Relaxed structures from a DFT study of the (20-25)[1-210] symmetric tilt grain boundary in hcp Ru

They can include metastable forms and reference structures, such as a clean host or a free molecule. Learned potentials proposed many of the starting structures, and made any amorphous part.

One form of the boundary (Ru68), relaxed in r2SCAN:
68
Lattice="2.7041 0 0 -1.3521 14.4835 0 0 0 23.8061" pbc="T T T"
Ru 0 6.342 0.091
Ru 0 10.001 0.249
Ru 1.352 14.477 0.711
Ru 0 3.857 0.79
Ru 1.352 11.869 1.541
Ru 1.352 8.205 1.578
Ru 1.352 1.948 2.01
Ru 1.352 5.773 2.33
Ru 0 13.828 2.811
Ru 0 10.005 3.031
Ru 0 3.857 3.373
Ru 0 7.536 4.016
Ru 0 1.276 4.098
Ru 1.352 12.004 4.108
Ru 1.352 3.137 5.382
Ru 1.352 5.731 5.382
Ru 1.352 9.497 5.382
Ru 0 13.898 5.382
Ru 0 1.276 6.665
Ru 0 7.536 6.747
Ru 1.352 12.004 6.655
Ru 0 3.857 7.39
Ru 0 10.005 7.732
Ru 0 13.828 7.952
Ru 1.352 5.773 8.433
Ru 1.352 1.948 8.753
Ru 1.352 8.205 9.185
Ru 1.352 11.869 9.222
Ru 0 3.857 9.974
Ru 1.352 14.477 10.052
Ru 0 10.001 10.514
Ru 0 6.342 10.673
Ru 1.352 1.944 11.318
Ru 0 12.539 11.348
Ru 1.352 8.142 11.994
Ru 1.352 4.482 12.152
Ru 0 0.006 12.614
Ru 1.352 10.627 12.693
Ru 0 2.614 13.444
Ru 0 6.279 13.481
Ru 0 12.536 13.913
Ru 0 8.71 14.233
Ru 1.352 0.655 14.714
Ru 1.352 4.478 14.934
Ru 1.352 10.626 15.276
Ru 1.352 6.948 15.919
Ru 0 2.48 16.011
Ru 1.352 13.207 16.001
Ru 1.352 0.585 17.285
Ru 0 4.986 17.285
Ru 0 8.753 17.285
Ru 0 11.346 17.285
Ru 0 2.48 18.559
Ru 1.352 6.948 18.65
Ru 1.352 13.207 18.568
Ru 1.352 10.626 19.293
Ru 1.352 4.478 19.635
Ru 1.352 0.655 19.855
Ru 0 8.71 20.337
Ru 0 12.536 20.657
Ru 0 2.614 21.125
Ru 0 6.279 21.089
Ru 1.352 10.627 21.877
Ru 0 0.006 21.955
Ru 1.352 4.482 22.417
Ru 1.352 8.142 22.576
Ru 0 12.539 23.221
Ru 1.352 1.944 23.251

One form of the boundary (Ru72), relaxed in r2SCAN:
72
Lattice="2.7041 0 0 -1.3521 14.4835 0 0 0 25.1455" pbc="T T T"
Ru 1.352 3.177 0.367
Ru 1.352 6.912 0.372
Ru 0 11.304 0.79
Ru 1.352 0.652 1.001
Ru 0 8.771 1.623
Ru 0 5.095 1.726
Ru 1.352 13.234 2.168
Ru 0 2.635 2.569
Ru 1.352 10.683 2.93
Ru 1.352 6.882 3.178
Ru 1.352 0.687 3.548
Ru 1.352 4.404 4.18
Ru 0 8.873 4.226
Ru 0 12.584 4.246
Ru 0 2.573 5.531
Ru 0 6.386 5.531
Ru 1.352 10.719 5.531
Ru 1.352 14.438 5.531
Ru 0 8.873 6.836
Ru 0 12.584 6.816
Ru 1.352 4.404 6.881
Ru 1.352 0.687 7.514
Ru 1.352 6.882 7.884
Ru 1.352 10.683 8.132
Ru 0 2.635 8.493
Ru 1.352 13.234 8.893
Ru 0 5.095 9.336
Ru 0 8.771 9.439
Ru 1.352 0.652 10.06
Ru 0 11.304 10.272
Ru 1.352 3.177 10.695
Ru 1.352 6.912 10.69
Ru 1.352 13.214 11.456
Ru 1.352 9.43 11.61
Ru 0 5.053 12.024
Ru 0 1.27 12.178
Ru 0 7.571 12.945
Ru 0 11.306 12.939
Ru 1.352 3.18 13.363
Ru 0 13.832 13.574
Ru 1.352 5.712 14.196
Ru 1.352 9.389 14.299
Ru 0 1.249 14.741
Ru 1.352 11.849 15.142
Ru 0 3.8 15.503
Ru 0 7.602 15.751
Ru 0 13.796 16.12
Ru 1.352 1.899 16.819
Ru 1.352 5.611 16.799
Ru 0 10.079 16.753
Ru 0 0.045 18.104
Ru 0 3.765 18.104
Ru 1.352 8.097 18.104
Ru 1.352 11.911 18.104
Ru 1.352 1.899 19.388
Ru 1.352 5.611 19.409
Ru 0 10.079 19.454
Ru 0 13.796 20.087
Ru 0 7.602 20.457
Ru 0 3.8 20.704
Ru 1.352 11.849 21.066
Ru 0 1.249 21.466
Ru 1.352 9.389 21.909
Ru 1.352 5.712 22.011
Ru 0 13.832 22.633
Ru 1.352 3.18 22.844
Ru 0 7.571 23.262
Ru 0 11.306 23.268
Ru 0 1.27 24.029
Ru 0 5.053 24.183
Ru 1.352 9.43 24.597
Ru 1.352 13.214 24.751

One form of the boundary (Ru66), relaxed in r2SCAN:
66
Lattice="2.7041 0 0 -1.3521 14.4835 0 0 0 23.1091" pbc="T T T"
Ru -0.676 10.015 0.061
Ru 0.676 14.459 0.841
Ru 2.028 3.8 1.08
Ru 0.676 8.098 1.274
Ru 0.676 11.831 1.569
Ru 0.676 1.812 2.277
Ru 2.028 6.218 2.541
Ru -0.676 9.856 2.78
Ru -0.676 13.671 2.913
Ru 0.676 4.162 3.39
Ru 0.676 7.813 4.044
Ru 0.676 11.619 4.149
Ru 2.028 2.255 4.48
Ru 0.676 14.036 5.074
Ru 2.028 5.729 5.268
Ru -0.676 9.664 5.438
Ru -0.676 12.115 6.328
Ru 0.676 1.286 6.387
Ru 0.676 3.845 6.626
Ru 0.676 7.647 6.664
Ru 0.676 10.149 7.618
Ru 0.676 13.873 7.689
Ru 2.028 5.698 7.962
Ru 2.028 1.944 8.429
Ru -0.676 8.232 8.853
Ru -0.676 11.988 8.993
Ru 0.676 3.887 9.452
Ru 0.676 0.056 9.823
Ru 0.676 6.366 10.202
Ru 0.676 10.084 10.308
Ru 2.028 1.964 10.992
Ru 0.676 12.558 11.208
Ru -0.676 8.166 11.507
Ru 2.028 4.469 11.616
Ru 0.676 0.024 12.396
Ru -0.676 10.683 12.635
Ru 0.676 6.385 12.829
Ru 0.676 2.652 13.124
Ru 0.676 12.671 13.831
Ru -0.676 8.266 14.096
Ru 2.028 4.628 14.334
Ru 2.028 0.812 14.467
Ru 0.676 10.322 14.944
Ru 0.676 6.671 15.599
Ru 0.676 2.865 15.703
Ru -0.676 12.228 16.034
Ru 0.676 0.448 16.629
Ru -0.676 8.755 16.822
Ru 2.028 4.819 16.993
Ru 2.028 2.369 17.883
Ru 0.676 13.198 17.941
Ru 0.676 6.837 18.218
Ru 0.676 10.639 18.181
Ru 0.676 0.61 19.243
Ru 0.676 4.334 19.172
Ru -0.676 8.785 19.517
Ru -0.676 12.539 19.984
Ru 2.028 6.251 20.408
Ru 2.028 2.496 20.548
Ru 0.676 10.596 21.006
Ru 0.676 14.428 21.378
Ru 0.676 8.118 21.756
Ru 0.676 4.399 21.862
Ru -0.676 12.52 22.546
Ru 0.676 1.926 22.763
Ru 2.028 6.317 23.061

The cleaved cell (Ru72, net moment 1.2 μB), relaxed in r2SCAN:
72
Lattice="2.7041 0 0 -1.3521 14.4835 0 0 0 38.1455" pbc="T T F"
Ru 1.354 14.437 6.986
Ru 1.354 10.699 7.155
Ru 0.002 6.338 7.715
Ru 0.002 2.521 7.773
Ru 0.002 12.616 8.221
Ru 0.002 8.875 8.368
Ru 1.354 4.46 8.868
Ru 1.354 0.655 9.022
Ru 1.354 10.675 9.666
Ru 1.354 6.944 9.773
Ru 0.002 2.528 10.305
Ru 1.354 13.2 10.437
Ru 0.002 5.068 11.131
Ru 0.002 8.833 11.056
Ru 1.354 0.606 11.65
Ru 0.002 11.324 11.845
Ru 1.354 3.145 12.449
Ru 1.354 6.933 12.402
Ru 1.354 13.192 13.073
Ru 1.354 9.445 13.254
Ru 0.002 1.237 13.828
Ru 0.002 5.063 13.759
Ru 0.002 7.596 14.636
Ru 0.002 11.312 14.556
Ru 1.354 3.157 15.057
Ru 0.002 13.808 15.21
Ru 1.354 5.718 15.89
Ru 1.354 9.403 15.97
Ru 0.002 1.222 16.398
Ru 1.354 11.849 16.772
Ru 0.002 3.796 17.187
Ru 0.002 7.608 17.415
Ru 0.002 13.788 17.775
Ru 0.002 10.08 18.429
Ru 1.354 1.883 18.486
Ru 1.354 5.616 18.48
Ru 1.354 8.105 19.75
Ru 0.002 0.028 19.772
Ru 0.002 3.753 19.772
Ru 1.354 11.905 19.766
Ru 1.354 1.891 21.052
Ru 1.354 5.612 21.06
Ru 0.002 10.084 21.151
Ru 0.002 13.802 21.775
Ru 0.002 7.61 22.13
Ru 0.002 3.799 22.362
Ru 1.354 11.874 22.756
Ru 0.002 1.245 23.142
Ru 1.354 9.43 23.541
Ru 1.354 5.749 23.631
Ru 0.002 13.834 24.338
Ru 1.354 3.172 24.479
Ru 0.002 7.599 24.91
Ru 0.002 11.326 24.971
Ru 0.002 1.246 25.726
Ru 0.002 5.06 25.794
Ru 1.354 9.482 26.265
Ru 1.354 13.208 26.484
Ru 1.354 3.179 27.093
Ru 1.354 6.967 27.11
Ru 0.002 11.328 27.673
Ru 1.354 0.638 27.877
Ru 0.002 5.081 28.405
Ru 0.002 8.818 28.466
Ru 1.354 13.25 29.119
Ru 0.002 2.589 29.329
Ru 1.354 7.021 29.792
Ru 1.354 10.746 29.888
Ru 1.354 0.623 30.401
Ru 1.354 4.491 30.468
Ru 0.002 8.846 30.983
Ru 0.002 12.546 31.16

The cleaved cell (Ru72, net moment 0.4 μB), relaxed in r2SCAN:
72
Lattice="2.7041 0 0 -1.3521 14.4835 0 0 0 38.1455" pbc="T T F"
Ru 1.354 14.421 6.391
Ru 0.002 2.508 7.175
Ru 0.002 12.632 7.711
Ru 0.002 8.787 7.897
Ru 1.354 4.399 8.347
Ru 1.354 0.639 8.404
Ru 1.354 10.691 8.986
Ru 1.354 6.976 9.12
Ru 0.002 2.559 9.673
Ru 1.354 13.192 9.825
Ru 0.002 8.794 10.418
Ru 0.002 5.065 10.531
Ru 1.354 0.596 11.043
Ru 0.002 11.3 11.199
Ru 1.354 3.154 11.845
Ru 1.354 6.931 11.775
Ru 1.354 13.168 12.441
Ru 1.354 9.447 12.629
Ru 0.002 5.068 13.148
Ru 0.002 1.219 13.203
Ru 0.002 11.304 13.928
Ru 0.002 7.587 14.006
Ru 1.354 3.149 14.441
Ru 0.002 13.807 14.589
Ru 1.354 5.719 15.275
Ru 1.354 9.397 15.346
Ru 0.002 1.226 15.783
Ru 1.354 11.849 16.143
Ru 0.002 3.79 16.565
Ru 0.002 7.614 16.8
Ru 0.002 13.778 17.153
Ru 0.002 10.084 17.803
Ru 1.354 1.882 17.871
Ru 1.354 5.614 17.857
Ru 0.002 3.756 19.15
Ru 1.354 8.108 19.126
Ru 1.354 11.908 19.15
Ru 0.002 0.03 19.151
Ru 1.354 1.895 20.439
Ru 1.354 5.615 20.443
Ru 0.002 10.091 20.526
Ru 0.002 13.815 21.155
Ru 0.002 7.613 21.501
Ru 0.002 3.807 21.743
Ru 1.354 11.873 22.132
Ru 0.002 1.249 22.53
Ru 1.354 9.432 22.928
Ru 1.354 5.75 23.018
Ru 0.002 13.838 23.717
Ru 1.354 3.18 23.873
Ru 0.002 7.615 24.278
Ru 0.002 11.334 24.345
Ru 0.002 1.259 25.108
Ru 0.002 5.064 25.174
Ru 1.354 9.48 25.646
Ru 1.354 13.228 25.853
Ru 1.354 3.171 26.499
Ru 1.354 6.971 26.495
Ru 0.002 11.346 27.041
Ru 1.354 0.642 27.275
Ru 0.002 5.086 27.781
Ru 0.002 8.859 27.84
Ru 1.354 13.261 28.497
Ru 0.002 2.559 28.706
Ru 1.354 6.985 29.133
Ru 1.354 10.754 29.264
Ru 1.354 0.604 29.81
Ru 1.354 4.549 29.929
Ru 0.002 8.894 30.475
Ru 0.002 12.557 30.63
Ru 0.002 6.352 31.183
Ru 1.354 10.689 31.754
